Relaxed structures from a DFT study of these cases:
- (cyclopentadienyl)tris(dimethylamido)hafnium adsorbed on a full inhibitor layer of HCOOH (bound by HCOOH + OH* → CHO2* + H2O; 6.7 per nm²) on amorphous HfO2 with 6.7 OH per nm²
- (cyclopentadienyl)tris(dimethylamido)hafnium adsorbed on a full inhibitor layer of HCOOH (bound by HCOOH + OH* → CHO2* + H2O; 6.7 per nm²), less one molecule per cell, on amorphous HfO2 with 6.7 OH per nm²
- the reaction [CHO2]* + HfCp(NMe2)3 → NMe2* + [CHO2]Hf(C5H5)(NMe2)2* (HfCp(NMe2)3 = (cyclopentadienyl)tris(dimethylamido)hafnium) at a full inhibitor layer of HCOOH (bound by HCOOH + OH* → CHO2* + H2O; 6.7 per nm²), less one molecule per cell, on amorphous HfO2 with 6.7 OH per nm²
- the reaction O-H* + HfCp(NMe2)3 → O-Hf(C5H5)(NMe2)2* + HNMe2 (HfCp(NMe2)3 = (cyclopentadienyl)tris(dimethylamido)hafnium) at a full inhibitor layer of HCOOH (bound by HCOOH + OH* → CHO2* + H2O; 6.7 per nm²), less one molecule per cell, on amorphous HfO2 with 6.7 OH per nm²

They can include metastable forms and reference structures, such as a clean host or a free molecule. Learned potentials proposed many of the starting structures, and made any amorphous part.

A slab (C19H37Hf29N3O71), relaxed in r2SCAN+rVV10 with the first 49 atoms held:
159
Lattice="11.0452 0 0 -0.3012 10.8186 0 0 0 32.5" pbc="T T F"
H 3.936 6.808 6
O 4.147 7.473 6.655
H 0.503 1.544 7.021
H 2.618 3.776 7.005
O 1.034 0.885 7.479
O 1.971 3.436 7.627
H 6.892 8.544 7.691
O 1.544 9.102 7.869
O 9.528 8.735 8.066
Hf 3.057 7.979 8.209
H 4.377 10.627 8.22
O 2.018 6.307 8.3
O 4.565 9.685 8.312
O 6.901 8.257 8.61
Hf -0.088 9.996 8.559
O 10.165 4.413 8.75
Hf 2.333 1.742 8.914
O 4.261 1.958 8.916
Hf 1.026 4.792 8.981
H 6.879 6.044 8.958
O 9.872 0.572 9.287
O 6.962 5.309 9.578
O 7.571 2.533 9.751
Hf 8.725 8.243 9.782
O 1.72 0.124 9.932
Hf 5.617 9.168 10.042
O 1.548 3.061 10.13
Hf 8.717 4.309 10.109
O 3.958 7.954 10.117
Hf 5.618 2.347 10.356
O 9.403 6.454 10.389
O 10.53 9.066 10.431
O 5.564 0.263 10.567
Hf 8.797 1.012 10.78
O 7.66 9.826 10.836
O 0.983 5.385 10.872
O 5.046 4.194 10.951
O 6.887 7.56 10.973
O 9.74 2.813 11.216
Hf 6.206 5.764 11.69
O 1.466 8.172 11.661
Hf 0.733 10.249 11.7
Hf -0.152 6.857 11.828
Hf 0.517 3.438 11.92
O 7.726 4.499 11.956
O 4.279 2.079 12.061
O 6.846 1.814 12.203
Hf 3.387 7.977 12.179
O 5.192 9.052 12.168
O 9.922 0.175 12.262
O 0.978 1.478 12.32
O 4.167 6.133 12.369
O 2.783 10.187 12.544
Hf 5.21 0.313 12.64
O 10.321 5.057 12.657
Hf 4.032 3.941 12.788
O 9.395 8.113 12.766
Hf 7.377 8.721 12.755
O 2.071 4.058 13.2
O 6.774 6.903 13.474
Hf 7.412 3.209 13.608
O 5.773 4.341 13.597
O 6.684 10.464 13.566
O 0.399 9.91 13.674
Hf 10.71 1.058 13.948
O 0.417 6.932 13.94
O -0.046 3.113 14.138
O 8.791 1.754 14.302
O 3.006 8.151 14.261
O 4.38 0.235 14.528
Hf 2.209 10.116 14.647
O 8.267 4.822 14.688
Hf 10.305 5.103 14.669
Hf 10.149 8.609 14.702
O 3.797 2.956 14.76
O 7.991 8.73 14.871
O 1.561 1.156 14.978
Hf 1.814 3.192 15.118
O 6.455 1.931 15.152
Hf 7.918 0.174 15.264
Hf 7.537 6.695 15.333
O 9.614 10.541 15.362
Hf 1.867 6.969 15.481
O 1.101 5.065 15.62
O 9.553 6.827 15.583
O 0.965 8.78 15.814
Hf 4.697 1.588 15.937
O 3.553 6.012 16.099
O 5.67 7.711 16.246
O 5.9 9.953 16.243
O 6.324 5.256 16.443
C 5.288 8.896 16.488
O 9.873 3.953 16.599
O 2.972 10.809 16.703
O 0.7 2.772 16.973
H 4.322 8.999 16.997
H 7.704 3.882 17.118
O 3.514 2.991 17.239
O 7.913 0.844 17.332
C 10.599 3.197 17.285
C 6.744 4.382 17.306
H 1.153 10.525 17.547
Hf 4.604 5.952 17.645
O 7.913 7.241 17.551
O 1.447 7.057 17.676
C 2.473 0.063 17.764
O 5.79 1.415 17.813
C 6.99 1.212 18.109
H 10.201 2.853 18.251
O 6.032 4.201 18.301
C 3.132 3.419 18.363
H 10.189 5.915 18.475
C 2.153 7.398 18.636
C 7.263 7.383 18.606
O 3.435 7.374 18.654
H 9.881 8.112 18.702
O 2.819 0.462 18.849
O 3.378 4.594 18.752
O 6.084 6.968 18.82
H 0.129 9.302 18.772
H 2.557 2.762 19.02
H 7.274 1.38 19.159
C 10.294 8.921 19.305
H 9.56 9.746 19.319
C 10.164 5.397 19.422
H 7.744 7.9 19.448
H 1.654 7.742 19.555
H 7.992 4.976 19.738
H 1.276 5.296 19.995
C 9.016 4.89 20.073
C 0.244 5.073 20.224
N 10.63 8.489 20.65
H 1.166 9.893 20.824
C 9.428 4.265 21.275
C 10.834 4.374 21.366
H 6.836 8.92 21.422
C 0.257 9.572 21.353
H 10.655 10.462 21.422
H 6.029 6.671 21.471
Hf 9.949 6.767 21.538
H 8.785 3.795 22.004
H 7.068 5.35 22.033
N 8.003 7.237 21.972
H 8.489 9.292 21.963
C 7.633 8.636 22.129
H 0.402 4.006 22.173
C 6.833 6.404 22.173
H 0.524 9.269 22.366
H 1.685 6.506 22.495
H 7.243 8.835 23.139
H 6.429 6.526 23.189
N 10.848 6.92 23.352
C 1.227 6.688 23.473
H 1.739 7.56 23.91
H 1.453 5.823 24.115
H 9.171 7.351 24.525
C 10.242 7.18 24.639
H 10.683 8.068 25.116
H 10.382 6.338 25.335

A slab (C19H37Hf29N3O71), relaxed in r2SCAN+rVV10 with the first 49 atoms held:
159
Lattice="11.0452 0 0 -0.3012 10.8186 0 0 0 32.5" pbc="T T F"
H 3.936 6.808 6
O 4.147 7.473 6.655
H 0.503 1.544 7.021
H 2.618 3.776 7.005
O 1.034 0.885 7.479
O 1.971 3.436 7.627
H 6.892 8.544 7.691
O 1.544 9.102 7.869
O 9.528 8.735 8.066
Hf 3.057 7.979 8.209
H 4.377 10.627 8.22
O 2.018 6.307 8.3
O 4.565 9.685 8.312
O 6.901 8.257 8.61
Hf -0.088 9.996 8.559
O 10.165 4.413 8.75
Hf 2.333 1.742 8.914
O 4.261 1.958 8.916
Hf 1.026 4.792 8.981
H 6.879 6.044 8.958
O 9.872 0.572 9.287
O 6.962 5.309 9.578
O 7.571 2.533 9.751
Hf 8.725 8.243 9.782
O 1.72 0.124 9.932
Hf 5.617 9.168 10.042
O 1.548 3.061 10.13
Hf 8.717 4.309 10.109
O 3.958 7.954 10.117
Hf 5.618 2.347 10.356
O 9.403 6.454 10.389
O 10.53 9.066 10.431
O 5.564 0.263 10.567
Hf 8.797 1.012 10.78
O 7.66 9.826 10.836
O 0.983 5.385 10.872
O 5.046 4.194 10.951
O 6.887 7.56 10.973
O 9.74 2.813 11.216
Hf 6.206 5.764 11.69
O 1.466 8.172 11.661
Hf 0.733 10.249 11.7
Hf -0.152 6.857 11.828
Hf 0.517 3.438 11.92
O 7.726 4.499 11.956
O 4.279 2.079 12.061
O 6.846 1.814 12.203
Hf 3.387 7.977 12.179
O 5.192 9.052 12.168
O 9.923 0.181 12.264
O 0.979 1.481 12.328
O 4.165 6.134 12.369
O 2.782 10.187 12.542
Hf 5.213 0.315 12.64
O 10.323 5.056 12.658
Hf 4.029 3.941 12.789
O 9.393 8.116 12.76
Hf 7.373 8.718 12.759
O 2.067 4.054 13.205
O 6.773 6.899 13.477
Hf 7.412 3.21 13.606
O 5.773 4.342 13.591
O 6.684 10.465 13.566
O 0.398 9.916 13.672
O 0.423 6.932 13.935
Hf 10.711 1.062 13.955
O -0.047 3.115 14.158
O 8.789 1.756 14.305
O 3.008 8.154 14.261
O 4.377 0.235 14.526
Hf 2.208 10.112 14.641
O 3.799 2.958 14.749
O 8.277 4.813 14.692
Hf 10.316 5.11 14.671
Hf 10.145 8.61 14.691
O 7.988 8.725 14.875
O 1.566 1.155 14.995
O 6.444 1.936 15.148
Hf 1.818 3.192 15.131
Hf 7.916 0.174 15.265
Hf 7.542 6.682 15.338
O 9.611 10.539 15.36
Hf 1.873 6.975 15.483
O 1.113 5.073 15.623
O 9.556 6.834 15.564
O 0.956 8.78 15.804
Hf 4.689 1.587 15.931
O 3.561 6.027 16.099
O 5.91 9.94 16.245
O 5.704 7.696 16.305
O 6.302 5.224 16.403
C 5.326 8.883 16.545
O 9.887 4.033 16.653
O 2.982 10.762 16.699
O 0.686 2.795 16.991
H 7.677 3.824 17.031
H 4.384 8.983 17.097
O 3.475 2.992 17.205
C 6.722 4.322 17.237
O 7.897 0.877 17.311
C 10.611 3.267 17.327
Hf 4.612 5.911 17.642
O 7.949 7.058 17.574
O 1.501 7.115 17.685
H 1.349 10.074 17.656
O 5.761 1.37 17.811
C 2.232 10.723 17.786
C 6.97 1.204 18.102
O 6.016 4.115 18.231
H 10.234 2.953 18.315
C 3.114 3.401 18.347
H 9.401 9.128 18.501
O 3.362 4.568 18.747
C 7.357 7.05 18.672
C 2.211 7.408 18.657
O 3.491 7.353 18.685
O 2.781 0.49 18.816
O 6.124 6.812 18.857
H 2.562 2.724 19.003
H 10.516 6.95 19.058
H 7.257 1.36 19.151
H 9.525 5.513 19.273
C 9.37 9.733 19.398
H 0.342 10.697 19.448
H 7.949 7.249 19.577
H 1.723 7.757 19.581
C 10.253 6.17 19.775
C 10.408 10.561 19.881
H 0.11 5.56 19.956
H 7.313 9.36 20.201
C 8.27 9.856 20.29
N 9.725 6.718 21.01
C 10.256 0.373 21.064
H 2.882 9.427 21.056
H 8.352 5.138 21.315
C 8.632 10.762 21.314
H 1.646 10.643 21.367
Hf 10.076 8.664 21.579
H 10.829 1.05 21.681
H 2.504 7.118 21.665
C 2.066 9.711 21.738
C 9.175 5.659 21.831
N 1.061 8.669 21.825
H 9.935 4.894 22.061
H 8.318 0.233 22.152
C 1.673 7.439 22.313
H 0.944 6.627 22.358
H 2.52 9.902 22.722
H 8.798 6.052 22.775
H 7.399 8.463 22.853
H 2.093 7.575 23.321
N 9.404 8.585 23.494
C 7.983 8.555 23.773
H 7.645 9.464 24.297
H 7.72 7.697 24.409
H 0.198 8.704 24.488
C 10.177 8.679 24.713
H 9.929 9.589 25.282
H 9.984 7.823 25.376

A slab (C19H37Hf29N3O71), relaxed in r2SCAN+rVV10 with the first 49 atoms held:
159
Lattice="11.0452 0 0 -0.3012 10.8186 0 0 0 32.5" pbc="T T F"
H 3.936 6.808 6
O 4.147 7.473 6.655
H 0.503 1.544 7.021
H 2.618 3.776 7.005
O 1.034 0.885 7.479
O 1.971 3.436 7.627
H 6.892 8.544 7.691
O 1.544 9.102 7.869
O 9.528 8.735 8.066
Hf 3.057 7.979 8.209
H 4.377 10.627 8.22
O 2.018 6.307 8.3
O 4.565 9.685 8.312
O 6.901 8.257 8.61
Hf -0.088 9.996 8.559
O 10.165 4.413 8.75
Hf 2.333 1.742 8.914
O 4.261 1.958 8.916
Hf 1.026 4.792 8.981
H 6.879 6.044 8.958
O 9.872 0.572 9.287
O 6.962 5.309 9.578
O 7.571 2.533 9.751
Hf 8.725 8.243 9.782
O 1.72 0.124 9.932
Hf 5.617 9.168 10.042
O 1.548 3.061 10.13
Hf 8.717 4.309 10.109
O 3.958 7.954 10.117
Hf 5.618 2.347 10.356
O 9.403 6.454 10.389
O 10.53 9.066 10.431
O 5.564 0.263 10.567
Hf 8.797 1.012 10.78
O 7.66 9.826 10.836
O 0.983 5.385 10.872
O 5.046 4.194 10.951
O 6.887 7.56 10.973
O 9.74 2.813 11.216
Hf 6.206 5.764 11.69
O 1.466 8.172 11.661
Hf 0.733 10.249 11.7
Hf -0.152 6.857 11.828
Hf 0.517 3.438 11.92
O 7.726 4.499 11.956
O 4.279 2.079 12.061
O 6.846 1.814 12.203
Hf 3.387 7.977 12.179
O 5.192 9.052 12.168
O 9.914 0.174 12.27
O 0.972 1.475 12.319
O 4.175 6.131 12.379
O 2.793 10.181 12.55
Hf 5.19 0.311 12.653
O 10.319 5.061 12.653
Hf 7.387 8.726 12.737
Hf 4.025 3.938 12.802
O 9.411 8.105 12.767
O 2.061 4.052 13.211
O 6.786 6.908 13.459
O 6.676 10.459 13.545
Hf 7.424 3.202 13.577
O 5.776 4.324 13.63
O 0.412 9.902 13.675
Hf 10.707 1.061 13.957
O 0.429 6.914 13.958
O -0.068 3.123 14.136
O 8.787 1.762 14.32
O 3.01 8.135 14.263
O 4.359 0.268 14.545
O 8.253 4.863 14.642
O 3.786 2.967 14.731
Hf 10.306 5.123 14.671
Hf 10.171 8.613 14.707
Hf 2.216 10.113 14.661
O 8.005 8.747 14.829
O 1.559 1.139 14.966
O 6.446 1.856 15.125
Hf 1.791 3.17 15.146
Hf 7.902 0.157 15.244
Hf 7.566 6.751 15.316
O 9.615 10.538 15.351
Hf 1.901 6.951 15.51
O 9.562 6.85 15.614
O 1.096 5.052 15.668
O 0.983 8.758 15.828
Hf 4.676 1.648 15.958
O 5.682 7.645 16.115
O 3.586 6.039 16.184
O 5.883 9.883 16.209
C 5.26 8.817 16.348
H 7.401 3.525 16.448
O 9.739 4.094 16.617
C 6.553 4.156 16.704
O 2.983 10.795 16.729
O 6.708 5.427 16.805
H 4.244 8.886 16.762
O 0.394 2.651 16.864
O 5.406 3.736 16.954
O 2.993 2.798 17.081
C 10.363 3.189 17.217
O 7.918 0.765 17.329
O 7.848 7.78 17.492
Hf 4.713 5.837 17.693
O 1.569 7.101 17.743
H 1.346 10.144 17.72
O 5.789 1.289 17.833
C 2.245 10.774 17.83
C 6.989 1.087 18.118
H 9.914 2.813 18.154
C 2.713 3.402 18.163
O 3.165 4.518 18.486
C 7.157 7.957 18.491
C 2.236 7.241 18.768
O 6.083 7.295 18.81
O 2.82 0.539 18.854
H 2.021 2.906 18.851
H 7.256 3.815 18.873
O 3.518 7.152 18.871
H 7.276 1.205 19.175
H 7.629 5.513 19.159
H 7.418 8.738 19.216
H 4.675 9.418 19.223
H 5.181 2.851 19.535
C 7.073 4.666 19.554
N 5.63 4.929 19.698
H 1.703 7.478 19.698
H 5.636 0.003 20.06
C 4.879 9.837 20.21
C 5.1 3.672 20.258
H 4.057 3.758 20.542
H 7.519 4.38 20.512
H 3.905 10.032 20.688
H 9.091 6.612 20.936
H 2.694 5.358 21.002
H 8.176 8.135 21.001
N 5.73 8.971 21.002
H 5.672 3.373 21.147
Hf 5.441 6.909 21.061
H 2.507 8.017 21.467
C 8.426 7.232 21.556
C 3.229 5.918 21.755
H 6.899 10.518 21.83
N 7.227 6.508 21.951
C 3.12 7.306 21.999
C 6.226 9.704 22.148
H 9.001 7.54 22.442
H 8.416 4.867 22.532
C 4.177 5.396 22.669
H 5.419 10.184 22.728
H 4.471 4.363 22.755
H 6.783 9.055 22.826
C 7.591 5.487 22.912
H 6.758 4.821 23.131
C 3.995 7.639 23.051
H 4.152 8.629 23.449
C 4.649 6.464 23.464
H 7.94 5.93 23.857
H 5.392 6.399 24.243

A slab (C19H37Hf29N3O71), relaxed in r2SCAN+rVV10 with the first 49 atoms held:
159
Lattice="11.0452 0 0 -0.3012 10.8186 0 0 0 32.5" pbc="T T F"
H 3.936 6.808 6
O 4.147 7.473 6.655
H 0.503 1.544 7.021
H 2.618 3.776 7.005
O 1.034 0.885 7.479
O 1.971 3.436 7.627
H 6.892 8.544 7.691
O 1.544 9.102 7.869
O 9.528 8.735 8.066
Hf 3.057 7.979 8.209
H 4.377 10.627 8.22
O 2.018 6.307 8.3
O 4.565 9.685 8.312
O 6.901 8.257 8.61
Hf -0.088 9.996 8.559
O 10.165 4.413 8.75
Hf 2.333 1.742 8.914
O 4.261 1.958 8.916
Hf 1.026 4.792 8.981
H 6.879 6.044 8.958
O 9.872 0.572 9.287
O 6.962 5.309 9.578
O 7.571 2.533 9.751
Hf 8.725 8.243 9.782
O 1.72 0.124 9.932
Hf 5.617 9.168 10.042
O 1.548 3.061 10.13
Hf 8.717 4.309 10.109
O 3.958 7.954 10.117
Hf 5.618 2.347 10.356
O 9.403 6.454 10.389
O 10.53 9.066 10.431
O 5.564 0.263 10.567
Hf 8.797 1.012 10.78
O 7.66 9.826 10.836
O 0.983 5.385 10.872
O 5.046 4.194 10.951
O 6.887 7.56 10.973
O 9.74 2.813 11.216
Hf 6.206 5.764 11.69
O 1.466 8.172 11.661
Hf 0.733 10.249 11.7
Hf -0.152 6.857 11.828
Hf 0.517 3.438 11.92
O 7.726 4.499 11.956
O 4.279 2.079 12.061
O 6.846 1.814 12.203
Hf 3.387 7.977 12.179
O 5.192 9.052 12.168
O 9.924 0.175 12.261
O 0.979 1.479 12.323
O 4.166 6.133 12.369
O 2.783 10.188 12.547
Hf 5.206 0.312 12.643
O 10.322 5.056 12.657
Hf 4.032 3.941 12.789
O 9.397 8.113 12.762
Hf 7.377 8.722 12.754
O 2.071 4.058 13.198
O 6.776 6.902 13.469
Hf 7.412 3.207 13.61
O 5.772 4.341 13.6
O 6.681 10.464 13.565
O 0.4 9.911 13.675
O 0.42 6.932 13.937
Hf 10.71 1.057 13.95
O -0.046 3.112 14.141
O 8.791 1.752 14.3
O 3.01 8.152 14.261
O 4.376 0.239 14.534
O 8.272 4.816 14.687
Hf 10.308 5.104 14.668
Hf 10.148 8.607 14.699
Hf 2.207 10.117 14.652
O 3.794 2.956 14.763
O 7.994 8.729 14.861
O 1.559 1.155 14.988
Hf 1.812 3.192 15.115
O 6.456 1.929 15.155
Hf 7.918 0.171 15.263
Hf 7.539 6.692 15.328
O 9.614 10.538 15.361
Hf 1.874 6.967 15.476
O 1.105 5.068 15.614
O 9.556 6.825 15.579
O 0.965 8.776 15.811
Hf 4.699 1.593 15.943
O 3.556 6.001 16.097
O 5.664 7.699 16.201
O 5.905 9.941 16.24
O 6.354 5.25 16.469
C 5.284 8.882 16.451
O 9.891 3.968 16.611
O 2.975 10.801 16.715
H 4.308 8.98 16.94
O 0.727 2.8 16.991
H 7.75 3.91 17.177
O 7.918 0.836 17.332
O 3.579 3.028 17.253
C 10.629 3.232 17.307
C 6.783 4.399 17.354
O 7.9 7.309 17.505
Hf 4.622 5.95 17.634
O 1.467 7.074 17.674
H 1.357 10.115 17.711
O 5.797 1.411 17.815
C 2.25 10.751 17.827
C 6.997 1.206 18.111
H 10.246 2.918 18.289
O 6.069 4.224 18.348
C 3.174 3.438 18.375
H 9.919 6.071 18.461
H 9.285 9.492 18.514
C 2.191 7.425 18.618
O 3.473 7.409 18.611
C 7.257 7.452 18.564
H 10.65 8.389 18.683
O 3.393 4.617 18.773
O 6.091 7.004 18.793
O 2.832 0.499 18.857
H 2.605 2.763 19.018
H 7.281 1.371 19.161
C 10.101 9.188 19.188
H -0.278 10.058 19.291
C 9.994 5.587 19.424
H 7.75 7.986 19.39
H 1.135 5.213 19.626
H 1.72 7.764 19.552
C 0.14 5.133 20.037
H 7.869 5.472 20.125
C 8.918 5.274 20.298
H 7.885 10.004 20.428
N 9.602 8.762 20.487
C 8.77 9.801 21.058
H 9.317 10.754 21.139
C 10.85 4.555 21.285
H 2.257 9.32 21.291
C 9.45 4.638 21.443
H 3.182 7.098 21.364
Hf 10.27 7.067 21.438
H 2.179 5.72 21.844
N 1.171 7.572 21.827
H 0.609 9.609 21.873
H 0.496 4.129 21.998
C 2.366 6.776 22.029
C 1.493 8.984 22.009
H 8.423 9.519 22.052
H 8.887 4.297 22.299
H 7.486 6.548 22.514
H 1.892 9.17 23.017
H 2.738 6.878 23.059
N 9.321 7.305 23.221
C 7.939 6.928 23.433
H 7.337 7.79 23.759
H 7.838 6.152 24.208
H -0.098 8.121 24.267
C 9.904 7.847 24.431
H 9.363 8.744 24.768
H 9.869 7.121 25.258

A slab (C18H37Hf29N3O70), relaxed in r2SCAN+rVV10 with the first 49 atoms held:
157
Lattice="11.0452 0 0 -0.3012 10.8186 0 0 0 32.5" pbc="T T F"
H 3.936 6.808 6
O 4.147 7.473 6.655
H 0.503 1.544 7.021
H 2.618 3.776 7.005
O 1.034 0.885 7.479
O 1.971 3.436 7.627
H 6.892 8.544 7.691
O 1.544 9.102 7.869
O 9.528 8.735 8.066
Hf 3.057 7.979 8.209
H 4.377 10.627 8.22
O 2.018 6.307 8.3
O 4.565 9.685 8.312
O 6.901 8.257 8.61
Hf -0.088 9.996 8.559
O 10.165 4.413 8.75
Hf 2.333 1.742 8.914
O 4.261 1.958 8.916
Hf 1.026 4.792 8.981
H 6.879 6.044 8.958
O 9.872 0.572 9.287
O 6.962 5.309 9.578
O 7.571 2.533 9.751
Hf 8.725 8.243 9.782
O 1.72 0.124 9.932
Hf 5.617 9.168 10.042
O 1.548 3.061 10.13
Hf 8.717 4.309 10.109
O 3.958 7.954 10.117
Hf 5.618 2.347 10.356
O 9.403 6.454 10.389
O 10.53 9.066 10.431
O 5.564 0.263 10.567
Hf 8.797 1.012 10.78
O 7.66 9.826 10.836
O 0.983 5.385 10.872
O 5.046 4.194 10.951
O 6.887 7.56 10.973
O 9.74 2.813 11.216
Hf 6.206 5.764 11.69
O 1.466 8.172 11.661
Hf 0.733 10.249 11.7
Hf -0.152 6.857 11.828
Hf 0.517 3.438 11.92
O 7.726 4.499 11.956
O 4.279 2.079 12.061
O 6.846 1.814 12.203
Hf 3.387 7.977 12.179
O 5.192 9.052 12.168
O 9.936 0.183 12.258
O 0.989 1.481 12.322
O 4.168 6.13 12.368
O 2.787 10.19 12.546
Hf 5.214 0.314 12.647
O 10.326 5.052 12.644
Hf 4.01 3.942 12.778
O 9.386 8.115 12.771
Hf 7.367 8.693 12.775
O 2.064 4.058 13.212
O 6.751 6.89 13.496
Hf 7.44 3.186 13.59
O 5.763 4.337 13.626
O 6.691 10.45 13.566
O 0.402 9.912 13.675
Hf 10.733 1.062 13.949
O 0.424 6.927 13.923
O -0.037 3.113 14.146
O 8.809 1.764 14.276
O 2.987 8.156 14.258
O 4.393 0.205 14.542
O 8.286 4.834 14.618
O 3.807 2.975 14.722
Hf 10.316 5.104 14.662
Hf 10.134 8.621 14.703
Hf 2.214 10.109 14.653
O 7.977 8.712 14.907
O 1.589 1.153 14.981
O 6.427 1.895 15.018
Hf 7.918 0.198 15.245
Hf 1.807 3.191 15.16
H 5.77 4.855 15.162
Hf 7.574 6.625 15.368
O 9.606 10.552 15.359
Hf 1.825 6.978 15.473
O 9.59 6.837 15.563
O 1.086 5.059 15.659
O 0.948 8.795 15.822
Hf 4.698 1.628 15.889
O 3.525 6.013 15.93
O 6.084 5.222 16.05
O 5.964 10.04 16.384
O 9.795 4.027 16.57
O 5.822 7.802 16.598
C 5.39 8.999 16.737
O 3.03 10.798 16.725
O 0.529 2.698 16.919
O 3.234 2.875 17.107
O 7.945 1.163 17.188
C 10.443 3.178 17.215
H 4.426 9.102 17.238
Hf 4.737 5.979 17.358
O 8.023 6.453 17.542
O 5.88 1.917 17.676
O 1.583 7.085 17.708
H 1.477 10.067 17.787
C 7.128 1.834 17.869
C 2.343 10.746 17.852
H 10.606 0.141 18.052
H 9.98 2.789 18.134
H 8.116 9.434 18.132
C 3.17 3.421 18.244
O 3.788 4.475 18.53
O 3.645 7.387 18.532
C 7.557 5.979 18.592
C 2.366 7.376 18.622
H 7.537 2.421 18.701
O 6.329 5.807 18.843
C 10.061 10.251 18.832
O 2.934 0.535 18.861
C 8.907 9.441 18.867
H 2.548 2.956 19.014
H 5.113 10.594 19.132
H 8.271 5.69 19.378
H 0.538 1.8 19.546
H 6.275 9.287 19.483
H 1.947 7.658 19.598
C 5.759 10.152 19.903
H 0.132 3.473 19.957
C 8.947 8.664 20.049
C -0.217 9.968 19.992
H 5.565 1.859 20.256
H 0.724 10.434 20.252
N 6.998 0.307 20.425
C 0.203 2.448 20.354
H 8.186 7.977 20.392
C 10.141 8.984 20.743
H 5.086 9.782 20.692
Hf 9.007 0.187 20.862
N 9.983 2.008 20.909
C 6.262 1.431 20.989
H 0.991 2.465 21.125
H 6.937 2.229 21.308
H 9.255 3.942 21.41
H 10.453 8.57 21.69
H 5.669 1.126 21.865
C 9.532 2.989 21.887
H 8.672 2.625 22.451
H 10.327 3.213 22.615
H 6.581 9.923 22.866
N 8.516 10.728 22.876
H 10.769 0.591 23.248
C 7.434 10.033 23.538
C 9.953 0.073 23.759
H 7.733 9.027 23.875
H 10.039 9.925 24.12
H 7.096 10.58 24.431
H 9.687 0.664 24.648

A slab (C18H37Hf29N3O70), relaxed in r2SCAN+rVV10 with the first 49 atoms held:
157
Lattice="11.0452 0 0 -0.3012 10.8186 0 0 0 32.5" pbc="T T F"
H 3.936 6.808 6
O 4.147 7.473 6.655
H 0.503 1.544 7.021
H 2.618 3.776 7.005
O 1.034 0.885 7.479
O 1.971 3.436 7.627
H 6.892 8.544 7.691
O 1.544 9.102 7.869
O 9.528 8.735 8.066
Hf 3.057 7.979 8.209
H 4.377 10.627 8.22
O 2.018 6.307 8.3
O 4.565 9.685 8.312
O 6.901 8.257 8.61
Hf -0.088 9.996 8.559
O 10.165 4.413 8.75
Hf 2.333 1.742 8.914
O 4.261 1.958 8.916
Hf 1.026 4.792 8.981
H 6.879 6.044 8.958
O 9.872 0.572 9.287
O 6.962 5.309 9.578
O 7.571 2.533 9.751
Hf 8.725 8.243 9.782
O 1.72 0.124 9.932
Hf 5.617 9.168 10.042
O 1.548 3.061 10.13
Hf 8.717 4.309 10.109
O 3.958 7.954 10.117
Hf 5.618 2.347 10.356
O 9.403 6.454 10.389
O 10.53 9.066 10.431
O 5.564 0.263 10.567
Hf 8.797 1.012 10.78
O 7.66 9.826 10.836
O 0.983 5.385 10.872
O 5.046 4.194 10.951
O 6.887 7.56 10.973
O 9.74 2.813 11.216
Hf 6.206 5.764 11.69
O 1.466 8.172 11.661
Hf 0.733 10.249 11.7
Hf -0.152 6.857 11.828
Hf 0.517 3.438 11.92
O 7.726 4.499 11.956
O 4.279 2.079 12.061
O 6.846 1.814 12.203
Hf 3.387 7.977 12.179
O 5.192 9.052 12.168
O 9.936 0.184 12.256
O 0.988 1.482 12.322
O 4.17 6.13 12.37
O 2.784 10.192 12.544
Hf 5.213 0.314 12.648
O 10.326 5.051 12.646
Hf 4.012 3.941 12.78
O 9.386 8.114 12.766
Hf 7.366 8.691 12.777
O 2.065 4.058 13.209
O 6.757 6.884 13.497
Hf 7.439 3.186 13.592
O 5.763 4.335 13.636
O 6.69 10.45 13.569
O 0.399 9.912 13.674
Hf 10.728 1.063 13.947
O 0.423 6.929 13.92
O -0.037 3.114 14.15
O 8.805 1.765 14.279
O 2.988 8.161 14.257
O 4.386 0.194 14.542
O 8.292 4.822 14.63
O 3.803 2.964 14.717
Hf 10.319 5.1 14.663
Hf 10.131 8.619 14.697
Hf 2.205 10.112 14.655
O 7.978 8.706 14.899
O 1.575 1.156 14.983
O 6.423 1.895 15.023
Hf 7.918 0.198 15.249
Hf 1.81 3.191 15.156
H 5.792 4.825 15.188
O 9.602 10.55 15.345
Hf 7.577 6.622 15.373
Hf 1.828 6.981 15.469
O 1.096 5.063 15.646
O 9.591 6.833 15.563
O 0.942 8.793 15.821
Hf 4.695 1.615 15.889
O 3.529 6.024 15.937
O 6.105 5.195 16.076
O 5.951 10.034 16.352
O 5.819 7.792 16.526
O 9.834 4.045 16.605
C 5.35 8.978 16.612
O 2.991 10.811 16.731
O 0.588 2.745 16.953
H 4.324 9.065 16.977
O 3.28 2.893 17.11
O 7.931 1.168 17.199
C 10.521 3.249 17.275
Hf 4.755 5.977 17.355
O 8.029 6.524 17.557
O 5.846 1.849 17.701
O 1.583 7.078 17.703
H 9.305 8.552 17.654
H 1.296 10.269 17.697
C 2.537 0.013 17.822
C 7.086 1.744 17.924
H 8.005 9.693 18.057
H 9.693 10.234 18.058
H 10.12 2.937 18.254
C 3.216 3.425 18.251
C 9.027 9.394 18.306
O 3.65 7.39 18.51
O 3.854 4.466 18.552
C 2.377 7.355 18.613
C 7.526 6.304 18.673
H 7.456 2.213 18.845
O 2.845 0.565 18.854
O 6.292 6.111 18.895
H 4.945 10.298 18.916
H 2.576 2.965 19.01
H 10.562 7.494 19.396
H 5.891 8.881 19.425
H 8.2 6.275 19.54
H 1.969 7.597 19.604
N 9.115 9.013 19.698
H 0.179 9.115 19.671
C 5.403 9.798 19.778
H 9.424 0.951 19.869
C 10.413 8.427 19.964
H 5.455 1.577 20.196
H 4.575 9.494 20.44
N 6.354 10.67 20.441
C 9.796 1.326 20.83
H 10.894 1.355 20.763
H 9.439 2.363 20.94
C 5.999 1.03 20.977
H 10.544 8.211 21.028
Hf 7.97 9.718 21.256
H 6.734 1.696 21.433
H 6.34 7.025 21.379
H 5.258 0.764 21.748
N 9.338 0.495 21.935
H 8.926 6.789 22.057
C 6.864 7.631 22.106
C 8.231 7.508 22.461
H 5.291 9.042 22.81
C 6.311 8.69 22.863
C 9.823 1.012 23.191
H 10.921 1.089 23.198
H 9.431 2.021 23.388
C 8.526 8.503 23.418
C 7.337 9.236 23.665
H 9.489 8.681 23.874
H 9.527 0.372 24.02
H 7.231 10.071 24.341
